Relaxed structures from a DFT study of Au on Rh's site at the 1/2⟨110⟩ 60° dislocation in Rh (Fm-3m)

They can include metastable forms and reference structures, such as a clean host or a free molecule. Learned potentials proposed many of the starting structures, and made any amorphous part.

The defect in the dipole's cell (AuRh629), relaxed in PBEsol with the first 423 atoms held:
630
Lattice="40.6923 0 -0.6684 1.2043 26.2167 0.6924 0 0 8.0214" pbc="T T T"
Rh 19.523 1.009 -0.283
Rh 24.29 0.858 -0.246
Rh 25.884 3.016 -0.175
Rh 21.156 3.115 -0.21
Rh 22.783 5.244 -0.15
Rh 38.204 7.618 -0.202
Rh 30.61 3.037 -0.112
Rh 35.337 3.162 -0.056
Rh 27.461 5.187 -0.125
Rh 32.133 5.243 -0.098
Rh 36.815 5.379 -0.078
Rh 24.398 7.395 -0.107
Rh 29.011 7.377 -0.102
Rh 19.806 7.525 -0.113
Rh 33.62 7.463 -0.122
Rh 25.966 9.565 -0.075
Rh 21.406 9.667 -0.066
Rh 40.088 3.338 0.003
Rh 22.964 11.813 -0.026
Rh 23.121 18.385 0.141
Rh 2.021 7.829 0.24
Rh 22.22 22.829 0.285
Rh 23.88 24.935 0.37
Rh 0.868 5.543 0.703
Rh 2.701 1.299 0.774
Rh 7.524 1.367 0.937
Rh 4.237 3.482 0.891
Rh 17.13 1.117 1.041
Rh 12.33 1.321 1.006
Rh 9.119 3.534 1.036
Rh 40.47 7.722 1.049
Rh 21.91 0.917 1.071
Rh 23.523 3.05 1.142
Rh 18.78 3.206 1.115
Rh 13.991 3.427 1.091
Rh 5.761 5.64 1.101
Rh 28.246 3.013 1.191
Rh 25.124 5.201 1.198
Rh 29.797 5.202 1.227
Rh 20.435 5.313 1.179
Rh 34.471 5.305 1.249
Rh 15.682 5.508 1.171
Rh 10.679 5.668 1.161
Rh 22.096 7.448 1.227
Rh 26.704 7.371 1.234
Rh 31.317 7.41 1.23
Rh 35.918 7.533 1.186
Rh 17.535 7.624 1.223
Rh 13.092 7.872 1.235
Rh 32.972 3.09 1.255
Rh 37.709 3.246 1.306
Rh 39.172 5.462 1.281
Rh 8.712 7.89 1.279
Rh 23.683 9.601 1.267
Rh 28.251 9.561 1.252
Rh 19.139 9.757 1.275
Rh 14.644 9.988 1.295
Rh 10.167 10.113 1.344
Rh 25.233 11.763 1.299
Rh 20.701 11.896 1.32
Rh 16.198 12.118 1.341
Rh 4.257 7.856 1.431
Rh 5.706 10.07 1.444
Rh 7.198 12.293 1.428
Rh 11.697 12.292 1.371
Rh 22.263 14.033 1.359
Rh 17.765 14.255 1.383
Rh 13.247 14.443 1.402
Rh 8.709 14.504 1.432
Rh 19.325 16.389 1.43
Rh 14.805 16.59 1.442
Rh 2.382 25.305 1.436
Rh 2.685 12.212 1.54
Rh 4.172 14.444 1.496
Rh 5.676 16.668 1.478
Rh 10.244 16.691 1.451
Rh 20.916 18.511 1.486
Rh 16.405 18.732 1.489
Rh 7.199 18.879 1.478
Rh 11.812 18.861 1.483
Rh 22.987 20.644 1.546
Rh 18.137 20.854 1.539
Rh 4.077 21.012 1.474
Rh 13.427 21.012 1.526
Rh 8.749 21.069 1.501
Rh 5.6 23.218 1.488
Rh 7.151 25.407 1.544
Rh 1.209 9.975 1.613
Rh 19.818 22.943 1.608
Rh 15.054 23.141 1.586
Rh 10.326 23.24 1.551
Rh 11.919 25.398 1.622
Rh 21.478 25.03 1.687
Rh 16.687 25.248 1.658
Rh 0.304 1.219 2.051
Rh 1.797 3.434 2.077
Rh 5.11 1.342 2.204
Rh 9.931 1.367 2.315
Rh 6.673 3.512 2.323
Rh 3.327 5.594 2.303
Rh 24.29 0.858 2.428
Rh 19.523 1.009 2.391
Rh 14.732 1.227 2.363
Rh 16.392 3.313 2.441
Rh 11.568 3.517 2.406
Rh 25.884 3.016 2.499
Rh 21.156 3.115 2.464
Rh 22.783 5.244 2.524
Rh 27.461 5.187 2.549
Rh 18.073 5.403 2.511
Rh 13.223 5.612 2.504
Rh 8.193 5.663 2.482
Rh 38.204 7.618 2.472
Rh 30.61 3.037 2.562
Rh 35.337 3.162 2.617
Rh 32.133 5.243 2.576
Rh 36.815 5.379 2.596
Rh 24.398 7.395 2.567
Rh 29.011 7.377 2.572
Rh 19.806 7.525 2.561
Rh 33.62 7.463 2.552
Rh 15.296 7.746 2.563
Rh 10.905 7.923 2.589
Rh 25.966 9.565 2.599
Rh 21.406 9.667 2.608
Rh 16.886 9.868 2.619
Rh 22.964 11.813 2.648
Rh 40.088 3.338 2.677
Rh 6.492 7.859 2.666
Rh 7.936 10.096 2.723
Rh 12.404 10.082 2.652
Rh 18.446 12.002 2.666
Rh 13.949 12.223 2.691
Rh 9.446 12.31 2.731
Rh 20.013 14.139 2.709
Rh 15.511 14.36 2.73
Rh 4.946 12.263 2.812
Rh 6.442 14.485 2.795
Rh 10.978 14.492 2.751
Rh 21.568 16.268 2.755
Rh 17.072 16.499 2.775
Rh 7.96 16.694 2.798
Rh 12.528 16.655 2.783
Rh 23.121 18.385 2.815
Rh 18.676 18.633 2.826
Rh 4.893 18.845 2.82
Rh 14.114 18.809 2.823
Rh 9.506 18.885 2.816
Rh 6.413 21.054 2.822
Rh 3.238 23.165 2.794
Rh 4.764 25.371 2.82
Rh 2.021 7.829 2.913
Rh 3.464 10.04 2.855
Rh 20.527 20.749 2.879
Rh 15.775 20.943 2.871
Rh 11.086 21.055 2.852
Rh 17.43 23.051 2.935
Rh 7.963 23.243 2.859
Rh 12.687 23.206 2.908
Rh 9.538 25.418 2.928
Rh 22.22 22.829 2.959
Rh 23.88 24.935 3.044
Rh 19.08 25.14 3.009
Rh 14.3 25.339 2.979
Rh 2.701 1.299 3.447
Rh 0.868 5.543 3.376
Rh 7.524 1.367 3.611
Rh 4.237 3.482 3.565
Rh 21.91 0.917 3.744
Rh 17.13 1.117 3.714
Rh 12.33 1.321 3.679
Rh 9.119 3.534 3.71
Rh 40.47 7.722 3.722
Rh 23.523 3.05 3.816
Rh 18.78 3.206 3.788
Rh 13.991 3.427 3.765
Rh 15.682 5.508 3.845
Rh 5.761 5.64 3.775
Rh 10.679 5.668 3.835
Rh 28.247 3.013 3.864
Rh 32.972 3.09 3.929
Rh 25.124 5.201 3.871
Rh 29.797 5.202 3.901
Rh 20.435 5.313 3.852
Rh 34.471 5.305 3.923
Rh 22.096 7.448 3.901
Rh 26.704 7.371 3.908
Rh 31.317 7.41 3.904
Rh 35.918 7.533 3.86
Rh 17.535 7.624 3.897
Rh 13.092 7.872 3.909
Rh 23.683 9.601 3.941
Rh 28.251 9.561 3.926
Rh 19.139 9.757 3.949
Rh 37.709 3.246 3.98
Rh 39.172 5.462 3.955
Rh 8.712 7.89 3.953
Rh 14.644 9.988 3.969
Rh 10.167 10.113 4.018
Rh 25.233 11.763 3.972
Rh 20.7 11.896 3.994
Rh 16.198 12.118 4.015
Rh 11.697 12.292 4.044
Rh 22.263 14.033 4.033
Rh 4.257 7.856 4.105
Rh 5.706 10.07 4.117
Rh 7.198 12.293 4.102
Rh 17.765 14.255 4.057
Rh 13.247 14.443 4.076
Rh 8.709 14.504 4.106
Rh 19.325 16.389 4.104
Rh 14.805 16.59 4.116
Rh 10.244 16.691 4.125
Rh 4.077 21.012 4.148
Rh 2.382 25.305 4.11
Rh 2.685 12.212 4.213
Rh 4.172 14.444 4.17
Rh 5.676 16.668 4.152
Rh 20.916 18.511 4.16
Rh 16.405 18.732 4.162
Rh 7.199 18.879 4.152
Rh 11.812 18.861 4.156
Rh 22.987 20.644 4.22
Rh 18.137 20.854 4.213
Rh 13.427 21.012 4.2
Rh 8.749 21.069 4.175
Rh 5.6 23.218 4.161
Rh 10.326 23.24 4.225
Rh 7.151 25.407 4.217
Rh 1.209 9.975 4.286
Rh 19.818 22.943 4.282
Rh 15.054 23.141 4.26
Rh 16.687 25.248 4.332
Rh 11.919 25.398 4.295
Rh 21.478 25.03 4.36
Rh 0.304 1.219 4.725
Rh 1.797 3.434 4.751
Rh 5.11 1.342 4.877
Rh 14.732 1.227 5.036
Rh 9.931 1.367 4.989
Rh 6.672 3.512 4.996
Rh 3.327 5.594 4.977
Rh 24.29 0.858 5.102
Rh 19.523 1.009 5.065
Rh 21.156 3.115 5.138
Rh 16.392 3.313 5.115
Rh 11.568 3.517 5.079
Rh 38.204 7.618 5.146
Rh 25.884 3.016 5.173
Rh 30.61 3.037 5.236
Rh 22.783 5.244 5.198
Rh 27.461 5.187 5.223
Rh 32.133 5.243 5.25
Rh 18.073 5.403 5.184
Rh 13.223 5.612 5.177
Rh 8.193 5.663 5.156
Rh 24.398 7.395 5.241
Rh 29.011 7.377 5.246
Rh 19.806 7.525 5.234
Rh 33.62 7.463 5.226
Rh 15.296 7.746 5.237
Rh 35.337 3.162 5.291
Rh 40.088 3.338 5.35
Rh 36.815 5.379 5.27
Rh 6.492 7.859 5.34
Rh 10.905 7.923 5.263
Rh 25.966 9.565 5.272
Rh 21.406 9.667 5.282
Rh 16.886 9.868 5.293
Rh 12.404 10.082 5.325
Rh 22.964 11.813 5.321
Rh 18.446 12.002 5.34
Rh 7.936 10.096 5.397
Rh 13.949 12.223 5.365
Rh 9.446 12.31 5.404
Rh 20.013 14.139 5.382
Rh 15.511 14.36 5.403
Rh 10.978 14.492 5.425
Rh 21.568 16.268 5.429
Rh 17.072 16.499 5.448
Rh 3.464 10.04 5.529
Rh 4.946 12.263 5.486
Rh 6.442 14.485 5.469
Rh 7.96 16.694 5.472
Rh 12.528 16.655 5.456
Rh 23.121 18.385 5.488
Rh 18.676 18.633 5.5
Rh 4.893 18.845 5.494
Rh 14.114 18.809 5.497
Rh 9.506 18.885 5.49
Rh 15.775 20.943 5.544
Rh 6.413 21.054 5.496
Rh 11.086 21.055 5.526
Rh 3.238 23.165 5.468
Rh 7.963 23.243 5.533
Rh 4.764 25.371 5.494
Rh 2.021 7.829 5.587
Rh 20.527 20.749 5.552
Rh 22.22 22.829 5.633
Rh 17.43 23.051 5.608
Rh 12.687 23.206 5.582
Rh 9.538 25.418 5.602
Rh 23.88 24.935 5.718
Rh 19.08 25.14 5.682
Rh 14.3 25.339 5.653
Rh 0.868 5.543 6.05
Rh 2.701 1.299 6.121
Rh 4.237 3.482 6.239
Rh 7.524 1.367 6.284
Rh 21.91 0.917 6.418
Rh 17.13 1.117 6.388
Rh 12.33 1.321 6.353
Rh 13.991 3.427 6.438
Rh 9.119 3.534 6.383
Rh 5.761 5.64 6.449
Rh 40.47 7.722 6.396
Rh 23.523 3.05 6.489
Rh 28.247 3.013 6.538
Rh 18.78 3.206 6.462
Rh 25.124 5.201 6.545
Rh 20.435 5.313 6.526
Rh 15.682 5.508 6.518
Rh 10.679 5.668 6.509
Rh 35.918 7.533 6.533
Rh 32.972 3.09 6.603
Rh 29.797 5.202 6.575
Rh 34.471 5.305 6.596
Rh 39.172 5.462 6.629
Rh 22.096 7.448 6.574
Rh 26.704 7.371 6.581
Rh 31.317 7.41 6.577
Rh 17.535 7.624 6.571
Rh 8.712 7.89 6.627
Rh 13.092 7.872 6.583
Rh 23.683 9.601 6.614
Rh 28.251 9.561 6.599
Rh 19.139 9.757 6.622
Rh 14.644 9.988 6.643
Rh 25.233 11.763 6.646
Rh 37.709 3.246 6.654
Rh 10.167 10.113 6.691
Rh 20.701 11.896 6.667
Rh 16.198 12.118 6.689
Rh 11.697 12.292 6.718
Rh 22.263 14.033 6.706
Rh 17.765 14.255 6.731
Rh 4.257 7.856 6.778
Rh 5.706 10.071 6.791
Rh 7.198 12.293 6.775
Rh 4.172 14.444 6.843
Rh 13.247 14.443 6.75
Rh 8.709 14.504 6.78
Rh 19.325 16.389 6.778
Rh 14.805 16.59 6.79
Rh 5.676 16.668 6.826
Rh 10.244 16.691 6.799
Rh 20.916 18.511 6.834
Rh 16.405 18.732 6.836
Rh 7.199 18.879 6.826
Rh 11.812 18.861 6.83
Rh 4.077 21.012 6.821
Rh 8.749 21.069 6.848
Rh 5.6 23.218 6.835
Rh 2.382 25.305 6.784
Rh 2.685 12.212 6.887
Rh 22.987 20.644 6.893
Rh 18.137 20.854 6.886
Rh 13.427 21.012 6.874
Rh 15.054 23.141 6.934
Rh 10.326 23.24 6.898
Rh 7.151 25.407 6.891
Rh 1.209 9.975 6.96
Rh 19.818 22.943 6.956
Rh 21.478 25.03 7.035
Rh 16.687 25.248 7.006
Rh 11.919 25.398 6.969
Rh 0.304 1.219 7.398
Rh 1.797 3.434 7.424
Rh 5.11 1.342 7.551
Rh 14.732 1.227 7.71
Rh 9.931 1.367 7.662
Rh 6.672 3.512 7.67
Rh 3.327 5.594 7.651
Rh 16.392 3.313 7.788
Rh 11.568 3.517 7.753
Rh 8.193 5.663 7.829
Rh 18.073 5.403 7.858
Rh 13.223 5.612 7.851
Rh 15.296 7.746 7.911
Rh 10.905 7.924 7.936
Rh 6.492 7.859 8.014
Rh 16.886 9.868 7.967
Rh 12.404 10.082 7.999
Rh 18.446 12.002 8.014
Rh 13.949 12.223 8.038
Rh 7.936 10.096 8.07
Rh 9.446 12.31 8.078
Rh 20.013 14.139 8.057
Rh 15.511 14.36 8.078
Rh 6.442 14.485 8.143
Rh 10.978 14.492 8.1
Rh 21.568 16.268 8.102
Rh 17.072 16.499 8.123
Rh 7.96 16.694 8.146
Rh 12.528 16.655 8.131
Rh 3.238 23.165 8.142
Rh 3.464 10.04 8.202
Rh 4.946 12.263 8.16
Rh 18.676 18.633 8.174
Rh 4.893 18.845 8.168
Rh 14.114 18.809 8.171
Rh 9.506 18.885 8.164
Rh 20.527 20.749 8.227
Rh 15.775 20.943 8.219
Rh 6.413 21.054 8.171
Rh 11.086 21.055 8.2
Rh 7.963 23.243 8.207
Rh 4.764 25.371 8.168
Rh 17.43 23.051 8.283
Rh 12.687 23.206 8.256
Rh 14.3 25.339 8.327
Rh 9.538 25.418 8.276
Rh 19.08 25.14 8.357
Rh 39.641 9.876 -0.3
Rh 29.057 0.851 -0.17
Rh 35.099 9.697 -0.171
Rh 36.581 11.942 -0.233
Rh 33.527 14.036 -0.161
Rh 33.828 0.95 -0.062
Rh 30.534 9.586 -0.102
Rh 27.502 11.75 -0.055
Rh 32.038 11.808 -0.119
Rh 38.603 1.126 0.006
Rh 24.514 13.964 0.006
Rh 29.012 13.959 -0.05
Rh 26.043 16.141 0.034
Rh 27.495 18.364 0.1
Rh 25.528 20.587 0.216
Rh 30.444 20.621 0.278
Rh 27.088 22.723 0.34
Rh 28.682 24.892 0.437
Rh 31.955 22.79 0.469
Rh 33.507 24.959 0.598
Rh 35.377 20.768 0.657
Rh 36.822 22.927 0.7
Rh 38.302 25.132 0.7
Rh 40.091 20.877 0.784
Rh 41.567 23.093 0.764
Rh 40.327 14.304 0.942
Rh 38.708 18.636 0.91
Rh 38.847 12.041 1.031
Rh 37.265 16.377 1.007
Rh 26.671 0.84 1.121
Rh 37.374 9.778 1.11
Rh 35.795 14.107 1.095
Au 34.187 18.469 1.14
Rh 31.445 0.886 1.227
Rh 32.818 9.633 1.207
Rh 34.31 11.866 1.169
Rh 31.266 13.991 1.24
Rh 32.736 16.188 1.207
Rh 36.212 1.034 1.31
Rh 29.77 11.773 1.256
Rh 26.765 13.945 1.32
Rh 28.273 16.159 1.33
Rh 23.807 16.173 1.399
Rh 29.716 18.398 1.388
Rh 1.115 16.555 1.548
Rh 25.305 18.331 1.463
Rh 2.592 18.791 1.498
Rh 28.01 20.593 1.57
Rh 24.64 22.739 1.644
Rh 32.841 20.714 1.748
Rh 29.528 22.75 1.725
Rh 26.277 24.889 1.734
Rh 31.095 24.919 1.842
Rh 34.41 22.828 1.966
Rh 35.906 25.039 1.997
Rh 37.73 20.794 2.094
Rh 39.197 23.009 2.074
Rh 40.691 25.222 2.069
Rh 40.992 18.721 2.197
Rh 41.112 12.136 2.287
Rh 39.534 16.471 2.271
Rh 36.474 18.519 2.347
Rh 39.641 9.876 2.374
Rh 36.582 11.941 2.44
Rh 38.062 14.207 2.351
Rh 29.057 0.85 2.504
Rh 35.099 9.696 2.503
Rh 33.526 14.033 2.516
Rh 35.014 16.232 2.456
Rh 33.828 0.95 2.612
Rh 30.534 9.586 2.572
Rh 27.502 11.751 2.618
Rh 32.037 11.807 2.556
Rh 29.014 13.963 2.624
Rh 30.504 16.187 2.612
Rh 38.6 1.124 2.68
Rh 24.514 13.964 2.68
Rh 26.044 16.142 2.708
Rh 31.922 18.42 2.668
Rh 3.395 16.62 2.844
Rh 27.496 18.365 2.775
Rh 1.741 20.95 2.801
Rh 1.902 14.384 2.884
Rh 25.527 20.587 2.89
Rh 30.427 20.626 2.954
Rh 27.087 22.722 3.014
Rh 28.682 24.892 3.111
Rh 31.967 22.783 3.154
Rh 35.335 20.703 3.33
Rh 33.508 24.96 3.272
Rh 36.811 22.915 3.375
Rh 41.566 23.092 3.437
Rh 38.301 25.13 3.374
Rh 40.09 20.877 3.458
Rh 40.326 14.304 3.615
Rh 38.709 18.636 3.585
Rh 38.847 12.039 3.705
Rh 37.27 16.37 3.684
Rh 26.671 0.839 3.794
Rh 37.375 9.778 3.784
Rh 34.309 11.862 3.843
Rh 35.797 14.102 3.771
Rh 31.445 0.886 3.901
Rh 32.818 9.632 3.881
Rh 29.768 11.769 3.93
Rh 31.265 13.99 3.915
Rh 32.748 16.214 3.872
Rh 34.18 18.418 3.852
Rh 36.211 1.033 3.984
Rh 26.765 13.945 3.994
Rh 28.273 16.158 4.004
Rh 23.807 16.173 4.073
Rh 25.304 18.331 4.135
Rh 29.713 18.398 4.063
Rh 1.115 16.555 4.222
Rh 2.593 18.791 4.172
Rh 28.009 20.595 4.246
Rh 24.64 22.739 4.318
Rh 32.869 20.661 4.411
Rh 29.531 22.749 4.401
Rh 26.277 24.889 4.408
Rh 31.097 24.916 4.515
Rh 34.409 22.819 4.637
Rh 39.193 23.009 4.747
Rh 35.904 25.034 4.67
Rh 40.691 25.222 4.743
Rh 37.733 20.794 4.768
Rh 39.537 16.47 4.946
Rh 40.985 18.721 4.871
Rh 39.641 9.876 5.048
Rh 41.112 12.136 4.961
Rh 38.064 14.206 5.026
Rh 36.441 18.528 4.999
Rh 36.579 11.951 5.115
Rh 35.008 16.267 5.112
Rh 29.056 0.853 5.178
Rh 30.534 9.586 5.246
Rh 35.1 9.697 5.177
Rh 32.038 11.809 5.229
Rh 33.526 14.037 5.188
Rh 33.828 0.95 5.285
Rh 27.502 11.751 5.292
Rh 29.014 13.962 5.298
Rh 30.506 16.183 5.285
Rh 31.946 18.405 5.315
Rh 38.6 1.124 5.353
Rh 24.514 13.964 5.354
Rh 26.043 16.142 5.381
Rh 27.499 18.363 5.447
Rh 3.394 16.62 5.517
Rh 1.741 20.949 5.475
Rh 1.902 14.384 5.558
Rh 25.527 20.587 5.563
Rh 30.436 20.619 5.626
Rh 27.088 22.723 5.688
Rh 31.968 22.775 5.826
Rh 28.683 24.892 5.785
Rh 33.507 24.958 5.944
Rh 35.342 20.713 6.012
Rh 36.814 22.918 6.048
Rh 38.302 25.131 6.047
Rh 40.092 20.878 6.131
Rh 41.567 23.093 6.111
Rh 40.327 14.304 6.29
Rh 38.706 18.637 6.257
Rh 38.847 12.039 6.378
Rh 35.796 14.108 6.443
Rh 37.271 16.371 6.352
Rh 26.671 0.84 6.468
Rh 37.375 9.777 6.457
Rh 34.309 11.865 6.516
Rh 34.204 18.421 6.456
Rh 31.445 0.886 6.574
Rh 32.818 9.633 6.555
Rh 29.769 11.77 6.603
Rh 31.266 13.989 6.588
Rh 32.75 16.214 6.553
Rh 36.212 1.033 6.658
Rh 26.764 13.944 6.668
Rh 23.807 16.173 6.746
Rh 28.272 16.156 6.677
Rh 29.709 18.395 6.738
Rh 25.304 18.332 6.811
Rh 2.594 18.791 6.846
Rh 1.116 16.555 6.896
Rh 28.009 20.593 6.918
Rh 24.641 22.739 6.992
Rh 32.876 20.659 7.089
Rh 29.531 22.747 7.073
Rh 26.278 24.889 7.082
Rh 31.094 24.92 7.187
Rh 34.402 22.826 7.308
Rh 35.905 25.036 7.343
Rh 37.741 20.8 7.442
Rh 39.2 23.012 7.42
Rh 40.692 25.223 7.417
Rh 40.99 18.721 7.544
Rh 41.112 12.136 7.635
Rh 39.534 16.471 7.62
Rh 38.062 14.208 7.7
Rh 36.469 18.535 7.653
Rh 35.019 16.248 7.773
Rh 30.501 16.179 7.957
Rh 31.918 18.397 7.961
Rh 1.741 20.95 8.148
Rh 1.902 14.384 8.232
Rh 3.394 16.62 8.191
